Relaxed crystal structures

LiScTe2 (P-3m1), relaxed in r2SCAN:
{"group": "P-3m1", "cell": {"a": 8.324, "c": 6.865}, "sites": [["Li", "1a", 0, 0, 0], ["Li", "3f", 0.5, 0, 0.5], ["Sc", "3e", 0.5, 0, 0], ["Sc", "1b", 0, 0, 0.5], ["Te", "6i", 0.1667, 0.8333, 0.2508], ["Te", "2d", "1/3", "2/3", 0.7619]]}

LiYTe2 (P-3m1), relaxed in r2SCAN:
{"group": "P-3m1", "cell": {"a": 8.64, "c": 7.178}, "sites": [["Li", "1a", 0, 0, 0], ["Li", "3f", 0.5, 0, 0.5], ["Y", "3e", 0.5, 0, 0], ["Y", "1b", 0, 0, 0.5], ["Te", "6i", 0.1673, 0.8327, 0.253], ["Te", "2d", "1/3", "2/3", 0.7509]]}

LiLuTe2 (P-3m1), relaxed in r2SCAN:
{"group": "P-3m1", "cell": {"a": 8.528, "c": 7.06}, "sites": [["Li", "1a", 0, 0, 0], ["Li", "3f", 0.5, 0, 0.5], ["Lu", "3e", 0.5, 0, 0], ["Lu", "1b", 0, 0, 0.5], ["Te", "6i", 0.1672, 0.8328, 0.2524], ["Te", "2d", "1/3", "2/3", 0.7554]]}

NaScTe2 (P-3m1), relaxed in r2SCAN:
{"group": "P-3m1", "cell": {"a": 8.476, "c": 7.21}, "sites": [["Na", "1a", 0, 0, 0], ["Na", "3f", 0.5, 0, 0.5], ["Sc", "3e", 0.5, 0, 0], ["Sc", "1b", 0, 0, 0.5], ["Te", "6i", 0.1662, 0.8338, 0.245], ["Te", "2d", "1/3", "2/3", 0.7861]]}

LiYTe2 (P3m1), relaxed in r2SCAN:
{"group": "P3m1", "cell": {"a": 4.418, "c": 7.506}, "sites": [["Li", "1b", "1/3", "2/3", 0.591], ["Y", "1a", 0, 0, 0.006], ["Te", "1b", "1/3", "2/3", 0.2256], ["Te", "1c", "2/3", "1/3", 0.7573]]}

LiYTe2 (Fd-3m), relaxed in r2SCAN:
{"group": "Fd-3m", "origin": 2, "cell": {"a": 12.292}, "sites": [["Li", "16c", 0, 0, 0], ["Y", "16d", 0.5, 0.5, 0.5], ["Te", "32e", 0.2491, 0.2491, 0.2491]]}
